Relaxed structures: Fm-3m CdO(100) on Pbam Ca2SnO4(010)

5 cells of CdO(100) on 3 of Ca2SnO4(010), with [011] along [001]; the film is strained by +3.6% and −1.8% in the plane and −0.8% along its normal. The learned potential PET-MAD placed the film on the substrate, for up to three pairs of terminations. DFT then relaxed up to 6 Å on each side of the interface, with the rest of the substrate held and the rest of the film rigid, and the same atoms of each slab alone.

The interface (24 Ca, 50 Cd, 98 O and 12 Sn atoms), relaxed in r2SCAN+rVV10:
184
Lattice="3.2679 0 0 0 17.2438 0 0 0 53.76" pbc="T T F"
O 1.634 0.706 6.531
Ca 0.001 2.175 6.533
O 1.634 6.454 6.531
Ca 0.001 7.923 6.533
O 1.634 12.202 6.531
Ca 0.001 13.671 6.533
O 1.634 3.589 7.51
O 1.634 9.336 7.51
O 1.634 15.085 7.51
Ca 0.001 5.294 7.658
Ca 0.001 11.042 7.658
Ca 0.001 16.79 7.658
O 3.267 1.556 8.979
O 3.267 7.304 8.979
O 3.267 13.052 8.979
Sn 1.634 2.86 9.415
Sn 1.634 8.608 9.415
Sn 1.634 14.356 9.415
O 0 4.165 9.889
O 0 9.913 9.889
O 0 15.661 9.889
Ca 0 0.403 11.172
Ca 0 6.151 11.172
Ca 0 11.899 11.172
O 1.634 2.088 11.283
O 1.634 7.836 11.283
O 1.634 13.584 11.283
O 1.634 4.962 12.383
O 1.634 10.71 12.383
O 1.634 16.458 12.383
Ca 0 3.277 12.494
Ca 0 9.024 12.494
Ca 0 14.773 12.494
O 0 1.305 13.778
O 0 7.053 13.778
O 0 12.801 13.778
Sn 1.634 0 14.253
Sn 1.634 5.748 14.253
Sn 1.634 11.496 14.253
O 0 4.443 14.728
O 0 10.191 14.728
O 0 15.939 14.728
Ca 0 2.471 16.012
Ca 0 8.219 16.012
Ca 0 13.967 16.012
O 1.634 0.786 16.123
O 1.634 6.534 16.123
O 1.634 12.282 16.123
O 1.634 3.66 17.223
O 1.634 9.408 17.223
O 1.634 15.156 17.223
Ca 0 5.345 17.334
Ca 0 11.093 17.334
Ca 0 16.841 17.334
O 0 1.569 18.618
O 0 7.317 18.618
O 0 13.065 18.618
Sn 1.634 2.874 19.093
Sn 1.634 8.622 19.093
Sn 1.634 14.37 19.093
O 0 4.172 19.534
O 0 15.672 19.546
O 0 9.936 19.562
Ca 0 0.403 20.807
Ca 0 6.134 20.793
Ca 0 11.912 20.844
O 1.634 7.818 20.918
O 1.634 2.103 20.986
O 1.634 13.615 21.007
O 1.634 4.982 22.004
Ca 0 9.037 22.025
O 1.634 10.747 22.021
O 1.634 16.525 22.055
Ca 0 3.325 22.25
Ca 0 14.75 22.301
O 0 7.128 23.23
O 0 1.417 23.663
Sn 1.634 5.985 23.784
O 0 12.568 23.769
Sn 1.634 0.079 23.927
Sn 1.634 11.22 23.995
O 0 9.868 24.173
O 0 16.02 24.237
O 0 4.736 24.305
O 1.634 6.913 25.774
Cd 0 8.575 25.867
O 1.634 0.449 25.995
Cd 0 2.133 26.055
O 1.634 11.197 26.055
Cd 0 12.759 26.237
Cd 0 5.225 26.449
Cd 0 15.857 26.401
O 1.634 3.609 26.545
O 1.634 14.286 26.532
O 0 8.881 28.178
Cd 1.634 10.679 28.352
Cd 1.634 7.245 28.549
Cd 1.634 0.339 28.582
O 0 1.949 28.628
O 0 5.618 28.637
O 3.268 12.299 28.641
O 0 15.932 28.646
Cd 1.634 3.642 28.691
Cd 1.634 14.089 28.69
O 1.634 0.299 30.914
Cd 0 2.024 30.914
O 1.634 3.748 30.914
Cd 0 5.473 30.914
O 1.634 7.197 30.914
Cd 0 8.921 30.914
O 1.634 10.646 30.914
Cd 0 12.37 30.914
O 1.634 14.095 30.914
Cd 0 15.819 30.914
Cd 1.634 0.299 33.249
O 0 2.024 33.249
Cd 1.634 3.748 33.249
O 0 5.473 33.249
Cd 1.634 7.197 33.249
O 0 8.921 33.249
Cd 1.634 10.646 33.249
O 0 12.37 33.249
Cd 1.634 14.095 33.249
O 0 15.819 33.249
O 1.634 0.299 35.584
Cd 0 2.024 35.584
O 1.634 3.748 35.584
Cd 0 5.473 35.584
O 1.634 7.197 35.584
Cd 0 8.921 35.584
O 1.634 10.646 35.584
Cd 0 12.37 35.584
O 1.634 14.095 35.584
Cd 0 15.819 35.584
Cd 1.634 0.299 37.919
O 0 2.024 37.919
Cd 1.634 3.748 37.919
O 0 5.473 37.919
Cd 1.634 7.197 37.919
O 0 8.921 37.919
Cd 1.634 10.646 37.919
O 0 12.37 37.919
Cd 1.634 14.095 37.919
O 0 15.819 37.919
O 1.634 0.299 40.254
Cd 0 2.024 40.254
O 1.634 3.748 40.254
Cd 0 5.473 40.254
O 1.634 7.197 40.254
Cd 0 8.921 40.254
O 1.634 10.646 40.254
Cd 0 12.37 40.254
O 1.634 14.095 40.254
Cd 0 15.819 40.254
Cd 1.634 0.299 42.589
O 0 2.024 42.589
Cd 1.634 3.748 42.589
O 0 5.473 42.589
Cd 1.634 7.197 42.589
O 0 8.921 42.589
Cd 1.634 10.646 42.589
O 0 12.37 42.589
Cd 1.634 14.095 42.589
O 0 15.819 42.589
O 1.632 0.299 44.896
Cd 3.266 2.022 44.905
O 1.632 3.748 44.896
Cd 3.266 5.471 44.905
O 1.632 7.196 44.896
Cd 3.266 8.92 44.905
O 1.632 10.645 44.896
Cd 3.266 12.369 44.905
O 1.632 14.094 44.896
Cd 3.266 15.817 44.905
Cd 1.634 0.298 47.208
O 3.266 2.022 47.217
Cd 1.634 3.747 47.208
O 3.266 5.471 47.217
Cd 1.634 7.196 47.208
O 3.266 8.92 47.217
Cd 1.634 10.644 47.208
O 3.266 12.369 47.217
Cd 1.634 14.093 47.208
O 3.266 15.817 47.217

The strained slab of Fm-3m CdO(100) alone (50 Cd and 50 O atoms), relaxed in r2SCAN+rVV10:
100
Lattice="3.2679 0 0 0 17.2438 0 0 0 34.56" pbc="T T F"
O 1.635 0.302 6.808
Cd 3.267 2.026 6.828
O 1.631 3.751 6.808
Cd 3.266 5.475 6.828
O 1.633 7.199 6.808
Cd 3.267 8.924 6.827
O 1.634 10.648 6.808
Cd 3.267 12.373 6.828
O 1.631 14.097 6.808
Cd 3.267 15.821 6.828
Cd 1.633 0.302 9.127
O 3.267 2.026 9.131
Cd 1.633 3.751 9.127
O 3.267 5.475 9.131
Cd 1.633 7.199 9.127
O 3.267 8.924 9.131
Cd 1.633 10.649 9.127
O 3.267 12.373 9.131
Cd 1.633 14.097 9.127
O 3.267 15.822 9.131
O 1.634 0.302 11.443
Cd 3.267 2.027 11.443
O 1.634 3.751 11.443
Cd 3.267 5.476 11.443
O 1.634 7.2 11.443
Cd 3.267 8.924 11.443
O 1.634 10.649 11.443
Cd 3.267 12.373 11.443
O 1.634 14.098 11.443
Cd 3.267 15.822 11.443
Cd 1.634 0.302 13.778
O 3.267 2.027 13.778
Cd 1.634 3.751 13.778
O 3.267 5.476 13.778
Cd 1.634 7.2 13.778
O 3.267 8.924 13.778
Cd 1.634 10.649 13.778
O 3.267 12.373 13.778
Cd 1.634 14.098 13.778
O 3.267 15.822 13.778
O 1.634 0.302 16.113
Cd 3.267 2.027 16.113
O 1.634 3.751 16.113
Cd 3.267 5.476 16.113
O 1.634 7.2 16.113
Cd 3.267 8.924 16.113
O 1.634 10.649 16.113
Cd 3.267 12.373 16.113
O 1.634 14.098 16.113
Cd 3.267 15.822 16.113
Cd 1.634 0.302 18.448
O 3.267 2.027 18.448
Cd 1.634 3.751 18.448
O 3.267 5.476 18.448
Cd 1.634 7.2 18.448
O 3.267 8.924 18.448
Cd 1.634 10.649 18.448
O 3.267 12.373 18.448
Cd 1.634 14.098 18.448
O 3.267 15.822 18.448
O 1.634 0.302 20.783
Cd 3.267 2.027 20.783
O 1.634 3.751 20.783
Cd 3.267 5.476 20.783
O 1.634 7.2 20.783
Cd 3.267 8.924 20.783
O 1.634 10.649 20.783
Cd 3.267 12.373 20.783
O 1.634 14.098 20.783
Cd 3.267 15.822 20.783
Cd 1.634 0.302 23.118
O 3.267 2.027 23.118
Cd 1.634 3.751 23.118
O 3.267 5.476 23.118
Cd 1.634 7.2 23.118
O 3.267 8.924 23.118
Cd 1.634 10.649 23.118
O 3.267 12.373 23.118
Cd 1.634 14.098 23.118
O 3.267 15.822 23.118
O 1.632 0.302 25.425
Cd 3.266 2.025 25.434
O 1.632 3.751 25.425
Cd 3.266 5.474 25.434
O 1.632 7.199 25.425
Cd 3.266 8.923 25.434
O 1.632 10.648 25.425
Cd 3.266 12.372 25.434
O 1.632 14.097 25.425
Cd 3.266 15.82 25.434
Cd 1.634 0.301 27.736
O 3.265 2.025 27.745
Cd 1.634 3.75 27.736
O 3.265 5.474 27.745
Cd 1.634 7.199 27.736
O 3.265 8.923 27.745
Cd 1.634 10.647 27.736
O 3.265 12.371 27.745
Cd 1.634 14.096 27.736
O 3.265 15.82 27.745

The interface (24 Ca, 50 Cd, 98 O and 12 Sn atoms), relaxed in r2SCAN+rVV10:
184
Lattice="3.2679 0 0 0 17.2438 0 0 0 56" pbc="T T F"
O 0 1.084 7.433
O 0 6.832 7.433
O 0 12.58 7.433
Sn 1.633 5.712 8.044
Sn 1.633 11.46 8.044
Sn 1.633 17.208 8.044
O 0 4.421 8.412
O 0 10.169 8.412
O 0 15.917 8.412
Ca 0 2.467 9.614
Ca 0 8.215 9.614
Ca 0 13.963 9.614
O 1.632 0.795 9.869
O 1.632 6.543 9.869
O 1.632 12.291 9.869
O 1.632 3.655 10.881
O 1.632 9.403 10.881
O 1.632 15.151 10.881
Ca 3.267 5.342 11.066
Ca 3.267 11.09 11.066
Ca 3.267 16.838 11.066
O 0 1.569 12.312
O 0 7.317 12.312
O 0 13.065 12.312
Sn 1.634 2.874 12.754
Sn 1.634 8.622 12.754
Sn 1.634 14.37 12.754
O 0 4.179 13.23
O 0 9.927 13.23
O 0 15.675 13.23
Ca 0 0.403 14.513
Ca 0 6.151 14.513
Ca 0 11.899 14.513
O 1.634 2.088 14.625
O 1.634 7.836 14.625
O 1.634 13.584 14.625
O 1.634 4.962 15.724
O 1.634 10.71 15.724
O 1.634 16.458 15.724
Ca 0 3.277 15.836
Ca 0 9.024 15.836
Ca 0 14.773 15.836
O 0 1.305 17.119
O 0 7.053 17.119
O 0 12.801 17.119
Sn 1.634 0 17.595
Sn 1.634 5.748 17.595
Sn 1.634 11.496 17.595
O 0 4.443 18.07
O 0 10.191 18.07
O 0 15.939 18.07
Ca 0 2.471 19.353
Ca 0 8.219 19.353
Ca 0 13.967 19.353
O 1.634 0.786 19.465
O 1.634 6.534 19.465
O 1.634 12.282 19.465
O 1.634 3.701 20.491
O 1.634 9.391 20.601
O 1.634 15.128 20.567
Ca 0 16.828 20.619
Ca 0 5.37 20.671
Ca 0 11.082 20.72
O 0 1.614 21.826
O 0 7.301 22.015
O 0 13.064 22.046
Sn 1.634 2.916 22.333
Sn 1.634 8.583 22.475
Sn 1.634 14.386 22.456
O 0 4.199 22.84
O 0 9.902 22.944
O 0 15.708 22.851
Ca 0 0.461 23.97
O 1.634 2.081 24.153
Ca 0 6.056 24.34
Ca 0 12.043 24.317
O 1.634 7.793 24.4
O 1.634 13.772 24.406
Ca 0 3.235 25.299
Ca 0 9.236 25.319
O 1.634 16.78 25.303
O 1.634 4.798 25.431
O 1.634 10.83 25.362
Ca 0 15.206 25.414
Cd 1.634 0.527 27.357
O 3.267 2.314 27.417
Cd 1.634 11.062 27.545
Cd 1.634 4.303 27.646
O 3.268 9.123 27.597
O 3.268 12.767 27.62
O 0 15.894 27.677
O 0 5.944 27.811
Cd 1.634 7.508 27.756
Cd 1.634 14.32 27.879
O 1.634 0.622 29.823
Cd 3.268 2.314 29.805
O 1.634 4.024 29.914
Cd 3.268 9.258 29.939
O 1.634 10.967 29.872
Cd 3.268 5.799 30.031
O 1.634 7.567 30.038
Cd 3.268 12.655 29.988
Cd 3.268 16.187 29.953
O 1.634 14.39 30.073
Cd 1.634 0.62 32.275
O 3.268 2.344 32.275
Cd 1.634 4.068 32.275
O 3.268 5.793 32.275
Cd 1.634 7.517 32.275
O 3.268 9.242 32.275
Cd 1.634 10.966 32.275
O 3.268 12.69 32.275
Cd 1.634 14.415 32.275
O 3.268 16.139 32.275
O 1.634 0.62 34.61
Cd 3.268 2.344 34.61
O 1.634 4.068 34.61
Cd 3.268 5.793 34.61
O 1.634 7.517 34.61
Cd 3.268 9.242 34.61
O 1.634 10.966 34.61
Cd 3.268 12.69 34.61
O 1.634 14.415 34.61
Cd 3.268 16.139 34.61
Cd 1.634 0.62 36.945
O 3.268 2.344 36.945
Cd 1.634 4.068 36.945
O 3.268 5.793 36.945
Cd 1.634 7.517 36.945
O 3.268 9.242 36.945
Cd 1.634 10.966 36.945
O 3.268 12.69 36.945
Cd 1.634 14.415 36.945
O 3.268 16.139 36.945
O 1.634 0.62 39.28
Cd 3.268 2.344 39.28
O 1.634 4.068 39.28
Cd 3.268 5.793 39.28
O 1.634 7.517 39.28
Cd 3.268 9.242 39.28
O 1.634 10.966 39.28
Cd 3.268 12.69 39.28
O 1.634 14.415 39.28
Cd 3.268 16.139 39.28
Cd 1.634 0.62 41.615
O 3.268 2.344 41.615
Cd 1.634 4.068 41.615
O 3.268 5.793 41.615
Cd 1.634 7.517 41.615
O 3.268 9.242 41.615
Cd 1.634 10.966 41.615
O 3.268 12.69 41.615
Cd 1.634 14.415 41.615
O 3.268 16.139 41.615
O 1.634 0.62 43.95
Cd 3.268 2.344 43.95
O 1.634 4.068 43.95
Cd 3.268 5.793 43.95
O 1.634 7.517 43.95
Cd 3.268 9.242 43.95
O 1.634 10.966 43.95
Cd 3.268 12.69 43.95
O 1.634 14.415 43.95
Cd 3.268 16.139 43.95
Cd 1.632 0.618 46.266
O 3.266 2.343 46.257
Cd 1.632 4.067 46.266
O 3.266 5.792 46.257
Cd 1.632 7.516 46.266
O 3.266 9.241 46.257
Cd 1.632 10.964 46.266
O 3.266 12.69 46.257
Cd 1.632 14.413 46.266
O 3.266 16.138 46.257
O 1.631 0.618 48.577
Cd 0 2.343 48.568
O 1.631 4.067 48.577
Cd 0 5.791 48.568
O 1.631 7.516 48.577
Cd 0 9.24 48.568
O 1.631 10.964 48.577
Cd 0 12.689 48.568
O 1.631 14.413 48.577
Cd 0 16.138 48.568

The interface (24 Ca, 50 Cd, 98 O and 12 Sn atoms), relaxed in r2SCAN+rVV10:
184
Lattice="3.2679 0 0 0 17.2438 0 0 0 56" pbc="T T F"
O 1.631 3.879 7.381
O 1.631 9.627 7.381
O 1.631 15.375 7.381
Ca 3.266 5.237 7.618
Ca 3.266 10.985 7.618
Ca 3.266 16.733 7.618
O 0 1.515 8.686
O 0 7.263 8.686
O 0 13.011 8.686
Sn 1.634 2.851 9.116
Sn 1.634 8.599 9.116
Sn 1.634 14.347 9.116
O 3.267 4.139 9.697
O 3.267 9.887 9.697
O 3.267 15.635 9.697
Ca 0.001 0.41 10.938
Ca 0.001 6.158 10.938
Ca 0.001 11.906 10.938
O 1.634 2.075 10.998
O 1.634 7.823 10.998
O 1.634 13.571 10.998
O 1.633 4.96 12.115
O 1.633 10.708 12.115
O 1.633 16.456 12.115
Ca 0 3.277 12.211
Ca 0 9.024 12.211
Ca 0 14.773 12.211
O 0 1.305 13.495
O 0 7.053 13.495
O 0 12.801 13.495
Sn 1.634 0 13.97
Sn 1.634 5.748 13.97
Sn 1.634 11.496 13.97
O 0 4.443 14.445
O 0 10.191 14.445
O 0 15.939 14.445
Ca 0 2.471 15.729
Ca 0 8.219 15.729
Ca 0 13.967 15.729
O 1.634 0.786 15.841
O 1.634 6.534 15.841
O 1.634 12.282 15.841
O 1.634 3.66 16.94
O 1.634 9.408 16.94
O 1.634 15.156 16.94
Ca 0 5.345 17.052
Ca 0 11.093 17.052
Ca 0 16.841 17.052
O 0 1.569 18.335
O 0 7.317 18.335
O 0 13.065 18.335
Sn 1.634 2.874 18.81
Sn 1.634 8.622 18.81
Sn 1.634 14.37 18.81
O 0 4.179 19.286
O 0 9.927 19.286
O 0 15.675 19.286
Ca 0 11.923 20.511
Ca 0 0.411 20.617
Ca 0 6.136 20.625
O 1.634 2.101 20.688
O 1.634 7.82 20.663
O 1.634 13.596 20.672
O 1.634 10.734 21.663
Ca 0 9.038 21.782
O 1.634 16.446 21.828
Ca 0 3.288 21.903
O 1.634 4.957 21.88
Ca 0 14.782 21.874
O 3.268 7.065 23.114
O 3.268 12.797 23.117
O 0 1.245 23.167
Sn 1.634 11.475 23.531
Sn 1.633 5.84 23.744
Sn 1.634 17.182 23.727
O 0 10.177 23.895
O 3.267 4.518 24.229
O 0 15.844 24.166
Ca 3.267 8.418 25.219
Ca 0 2.469 25.274
Ca 3.267 13.722 25.322
O 1.633 6.993 25.443
O 1.633 12.226 25.399
O 1.634 1 25.454
O 3.265 9.397 27.404
Cd 1.632 11.202 27.408
Cd 1.633 0.73 27.623
O 3.267 2.717 27.556
O 3.268 13.168 27.633
Cd 1.633 4.35 27.747
Cd 1.633 7.543 27.708
O 3.267 16.312 27.802
O 3.267 5.93 27.895
Cd 1.633 14.733 27.892
O 1.632 11.18 29.8
O 1.633 0.877 29.935
Cd 3.266 9.482 29.866
Cd 3.267 2.571 29.952
O 1.633 7.815 29.991
Cd 3.266 12.874 29.96
O 1.633 4.241 30.055
Cd 3.267 6.008 30.084
O 1.633 14.611 30.101
Cd 3.267 16.397 30.06
Cd 1.633 0.845 32.313
O 3.266 2.57 32.313
Cd 1.633 4.294 32.313
O 3.266 6.019 32.313
Cd 1.633 7.743 32.313
O 3.266 9.467 32.313
Cd 1.633 11.192 32.313
O 3.266 12.916 32.313
Cd 1.633 14.64 32.313
O 3.266 16.365 32.313
O 1.633 0.845 34.648
Cd 3.266 2.57 34.648
O 1.633 4.294 34.648
Cd 3.266 6.019 34.648
O 1.633 7.743 34.648
Cd 3.266 9.467 34.648
O 1.633 11.192 34.648
Cd 3.266 12.916 34.648
O 1.633 14.64 34.648
Cd 3.266 16.365 34.648
Cd 1.633 0.845 36.983
O 3.266 2.57 36.983
Cd 1.633 4.294 36.983
O 3.266 6.019 36.983
Cd 1.633 7.743 36.983
O 3.266 9.467 36.983
Cd 1.633 11.192 36.983
O 3.266 12.916 36.983
Cd 1.633 14.64 36.983
O 3.266 16.365 36.983
O 1.633 0.845 39.318
Cd 3.266 2.57 39.318
O 1.633 4.294 39.318
Cd 3.266 6.019 39.318
O 1.633 7.743 39.318
Cd 3.266 9.467 39.318
O 1.633 11.192 39.318
Cd 3.266 12.916 39.318
O 1.633 14.64 39.318
Cd 3.266 16.365 39.318
Cd 1.633 0.845 41.654
O 3.266 2.57 41.654
Cd 1.633 4.294 41.654
O 3.266 6.019 41.654
Cd 1.633 7.743 41.654
O 3.266 9.467 41.654
Cd 1.633 11.192 41.654
O 3.266 12.916 41.654
Cd 1.633 14.64 41.654
O 3.266 16.365 41.654
O 1.633 0.845 43.989
Cd 3.266 2.57 43.989
O 1.633 4.294 43.989
Cd 3.266 6.019 43.989
O 1.633 7.743 43.989
Cd 3.266 9.467 43.989
O 1.633 11.192 43.989
Cd 3.266 12.916 43.989
O 1.633 14.64 43.989
Cd 3.266 16.365 43.989
Cd 1.631 0.844 46.305
O 3.265 2.569 46.295
Cd 1.631 4.293 46.305
O 3.265 6.018 46.295
Cd 1.631 7.741 46.305
O 3.265 9.467 46.295
Cd 1.631 11.19 46.305
O 3.265 12.915 46.295
Cd 1.631 14.639 46.305
O 3.265 16.364 46.295
O 1.63 0.844 48.616
Cd 3.267 2.568 48.607
O 1.63 4.292 48.616
Cd 3.267 6.017 48.607
O 1.63 7.741 48.616
Cd 3.267 9.466 48.607
O 1.63 11.19 48.616
Cd 3.267 12.915 48.607
O 1.63 14.639 48.616
Cd 3.267 16.363 48.607
